Relaxed structures: P63/mmc Ti3Al(0001) on R-3m Bi2Te2Se(0001)

4 cells of Ti3Al(0001) on 7 of Bi2Te2Se(0001), with [2-1-10] along [41-50]; the film is strained by −0.8% and −0.8% in the plane and +0.5% along its normal. The learned potential PET-MAD placed the film on the substrate, for up to three pairs of terminations. DFT then relaxed up to 6 Å on each side of the interface, with the rest of the substrate held and the rest of the film rigid, and the same atoms of each slab alone.

The interface (20 Al, 42 Bi, 21 Se, 42 Te and 60 Ti atoms), relaxed in r2SCAN+rVV10:
185
Lattice="-2.1532 11.1881 0 -8.6126 -7.4588 0 0 0 53.76" pbc="T T F"
Te -6.451 -3.725 7.065
Te -8.604 0.005 7.065
Te -4.298 0.005 7.065
Te -10.757 3.734 7.065
Te -6.451 3.734 7.065
Te -2.145 3.734 7.065
Te -4.298 7.463 7.065
Bi -8.606 -2.481 8.82
Bi -4.3 -2.481 8.82
Bi -6.453 1.248 8.82
Bi -2.147 1.248 8.82
Bi -8.606 4.977 8.82
Bi -4.3 4.977 8.82
Bi -2.147 8.707 8.82
Se -8.608 -4.969 10.671
Se -6.455 -1.24 10.671
Se -2.148 -1.24 10.671
Se -8.608 2.49 10.671
Se -4.302 2.49 10.671
Se -6.455 6.219 10.671
Se -2.148 6.219 10.671
Bi -6.46 -3.729 12.508
Bi -8.613 0 12.508
Bi -4.306 0 12.508
Bi 0 0 12.508
Bi -6.46 3.729 12.508
Bi -2.153 3.729 12.508
Bi -4.306 7.459 12.508
Te -8.613 -2.486 14.267
Te -4.306 -2.486 14.267
Te -6.46 1.243 14.267
Te -2.153 1.243 14.267
Te -8.613 4.973 14.267
Te -4.306 4.973 14.267
Te -2.153 8.702 14.267
Te -8.613 -4.973 17.371
Te -6.46 -1.243 17.371
Te -2.153 -1.243 17.371
Te -8.613 2.486 17.371
Te -4.306 2.486 17.371
Te -6.46 6.216 17.371
Te -2.153 6.216 17.371
Bi -6.46 -3.729 19.13
Bi -8.613 0 19.13
Bi -4.306 0 19.13
Bi 0 0 19.13
Bi -6.46 3.729 19.13
Bi -2.153 3.729 19.13
Bi -4.306 7.459 19.13
Se -8.613 -2.486 20.976
Se -4.306 -2.486 20.976
Se -6.46 1.243 20.976
Se -2.153 1.243 20.976
Se -8.613 4.973 20.976
Se -4.306 4.973 20.976
Se -2.153 8.702 20.976
Bi -8.613 -4.973 22.823
Bi -6.46 -1.243 22.823
Bi -2.153 -1.243 22.823
Bi -8.613 2.486 22.823
Bi -4.306 2.486 22.823
Bi -6.46 6.216 22.823
Bi -2.153 6.216 22.823
Te -6.46 -3.729 24.581
Te -8.613 0 24.581
Te -4.306 0 24.581
Te 0 0 24.581
Te -6.46 3.729 24.581
Te -2.153 3.729 24.581
Te -4.306 7.459 24.581
Te -8.613 -2.486 27.686
Te -4.306 -2.486 27.686
Te -6.46 1.243 27.686
Te -2.153 1.243 27.686
Te -8.613 4.973 27.686
Te -4.306 4.973 27.686
Te -2.153 8.702 27.686
Bi -8.613 -4.973 29.445
Bi -6.46 -1.243 29.445
Bi -2.153 -1.243 29.445
Bi -8.613 2.486 29.445
Bi -4.306 2.486 29.445
Bi -6.46 6.216 29.445
Bi -2.153 6.216 29.445
Se -6.433 -3.755 31.105
Se -0.07 -0.038 31.26
Se -4.274 7.393 31.273
Se -8.554 0.038 31.379
Se -4.265 0.041 31.405
Se -6.435 3.716 31.392
Se -2.223 3.762 31.404
Bi -6.425 1.234 32.817
Bi -2.07 1.328 32.86
Bi -4.375 5.042 32.903
Bi -2.152 8.671 32.941
Bi -6.885 -3.316 33.813
Bi -7.457 -6.244 34.714
Bi -3.882 -3.25 34.729
Te -1.525 -0.882 35.145
Te -5.558 -0.593 35.249
Te -8.678 1.549 35.205
Te -4.377 2.529 35.168
Te -1.144 3.276 35.212
Te -2.608 6.542 35.192
Te -6.583 4.995 35.277
Ti -10.34 2.858 37.271
Ti -3.844 8.439 37.282
Ti -8.725 -5.452 37.42
Al -6.605 -3.606 37.447
Ti -9.341 -2.664 37.407
Ti -4.423 -1.787 37.422
Ti -7.115 -0.767 37.427
Ti -9.809 0.126 37.379
Ti -4.969 0.988 37.445
Ti -2.764 2.901 37.446
Ti -5.519 3.836 37.472
Ti -8.204 4.783 37.505
Ti -6.099 6.602 37.482
Al -2.282 0.138 37.552
Al -7.582 2.012 37.6
Al -3.436 5.631 37.579
Ti -5.02 -3.324 39.746
Ti -7.653 -2.394 39.721
Ti -2.791 -1.459 39.679
Al -5.5 -0.531 39.73
Ti -8.201 0.421 39.719
Ti -0.649 0.403 39.688
Ti -3.336 1.331 39.739
Ti -8.76 3.181 39.708
Al -1.193 3.216 39.73
Ti -1.764 6.014 39.709
Ti -4.409 6.957 39.704
Al -2.282 8.811 39.674
Ti -7.107 -5.133 39.753
Ti -6.045 2.261 39.761
Ti -3.886 4.149 39.763
Al -6.581 5.068 39.755
Ti -8.76 -5.463 42.049
Al -6.584 -3.624 42.048
Ti -9.284 -2.724 42.049
Ti -4.454 -1.734 42.049
Ti -7.088 -0.819 42.049
Ti -9.837 0.131 42.049
Al -2.277 0.105 42.048
Ti -4.978 1.005 42.049
Al -7.66 1.97 42.048
Ti -10.361 2.87 42.049
Ti -2.782 2.91 42.049
Ti -5.53 3.86 42.049
Ti -8.165 4.775 42.049
Al -3.354 5.699 42.048
Ti -6.054 6.599 42.049
Ti -3.858 8.504 42.049
Al -5.506 -0.516 44.344
Al -1.2 3.214 44.344
Al -6.583 5.078 44.344
Al -2.277 8.808 44.344
Ti -7.112 -5.155 44.398
Ti -4.99 -3.318 44.399
Ti -7.641 -2.397 44.396
Ti -2.806 -1.426 44.398
Ti -8.189 0.439 44.398
Ti -0.684 0.411 44.399
Ti -3.335 1.332 44.396
Ti -6.067 2.276 44.399
Ti -8.718 3.197 44.396
Ti -3.882 4.168 44.398
Ti -1.76 6.005 44.399
Ti -4.412 6.926 44.396
Ti -8.805 -5.418 46.639
Ti -9.313 -2.786 46.637
Ti -4.498 -1.689 46.639
Ti -7.035 -0.813 46.633
Ti -9.881 0.176 46.639
Ti -5.006 0.943 46.637
Ti -10.389 2.808 46.637
Ti -2.728 2.916 46.633
Ti -5.575 3.905 46.639
Ti -8.111 4.781 46.633
Ti -6.083 6.537 46.637
Ti -3.805 8.51 46.633
Al -6.589 -3.627 46.737
Al -2.283 0.102 46.737
Al -7.665 1.967 46.737
Al -3.359 5.696 46.737

The strained slab of P63/mmc Ti3Al(0001) alone (20 Al and 60 Ti atoms), relaxed in r2SCAN+rVV10:
80
Lattice="-2.1532 11.1881 0 -8.6126 -7.4588 0 0 0 22.4" pbc="T T F"
Al -6.499 -3.725 6.521
Al -2.193 0.005 6.521
Al -7.576 1.869 6.521
Al -3.269 5.599 6.521
Ti -8.683 -5.554 6.628
Ti -9.205 -2.838 6.618
Ti -4.377 -1.824 6.628
Ti -6.992 -0.92 6.63
Ti -9.76 0.041 6.627
Ti -4.9 0.89 6.617
Ti -10.283 2.756 6.617
Ti -2.685 2.81 6.629
Ti -5.453 3.769 6.629
Ti -8.068 4.674 6.63
Ti -5.976 6.484 6.617
Ti -3.763 8.404 6.63
Ti -7.027 -5.251 8.852
Ti -4.911 -3.417 8.85
Ti -7.554 -2.501 8.851
Ti -2.721 -1.521 8.852
Al -5.421 -0.614 8.894
Ti -8.104 0.344 8.852
Ti -0.605 0.313 8.85
Ti -3.248 1.229 8.85
Ti -5.988 2.177 8.85
Ti -8.631 3.093 8.85
Al -1.115 3.115 8.894
Ti -3.797 4.073 8.852
Al -6.498 4.979 8.894
Ti -1.681 5.907 8.85
Ti -4.325 6.822 8.85
Al -2.192 8.709 8.894
Ti -8.675 -5.563 11.199
Al -6.498 -3.724 11.199
Ti -9.199 -2.824 11.199
Ti -4.369 -1.834 11.199
Ti -7.003 -0.919 11.2
Ti -9.752 0.031 11.199
Al -2.192 0.005 11.199
Ti -4.893 0.905 11.199
Al -7.575 1.87 11.199
Ti -10.276 2.77 11.199
Ti -2.697 2.81 11.2
Ti -5.445 3.76 11.199
Ti -8.079 4.675 11.2
Al -3.269 5.599 11.199
Ti -5.969 6.5 11.199
Ti -3.773 8.405 11.2
Ti -7.027 -5.255 13.548
Ti -4.905 -3.418 13.549
Ti -7.556 -2.497 13.547
Ti -2.721 -1.526 13.548
Al -5.421 -0.615 13.494
Ti -8.104 0.339 13.548
Ti -0.599 0.311 13.549
Ti -3.25 1.233 13.547
Ti -5.982 2.176 13.549
Ti -8.633 3.097 13.547
Al -1.115 3.114 13.494
Ti -3.797 4.068 13.548
Al -6.498 4.979 13.494
Ti -1.675 5.905 13.549
Ti -4.327 6.827 13.547
Al -2.192 8.708 13.494
Ti -8.72 -5.518 15.789
Ti -9.228 -2.886 15.787
Ti -4.413 -1.789 15.789
Ti -6.95 -0.913 15.783
Ti -9.796 0.076 15.789
Ti -4.921 0.843 15.787
Ti -10.304 2.708 15.787
Ti -2.643 2.817 15.783
Ti -5.49 3.805 15.789
Ti -8.026 4.681 15.783
Ti -5.998 6.437 15.787
Ti -3.72 8.411 15.783
Al -6.504 -3.727 15.888
Al -2.197 0.002 15.888
Al -7.58 1.867 15.888
Al -3.274 5.596 15.888
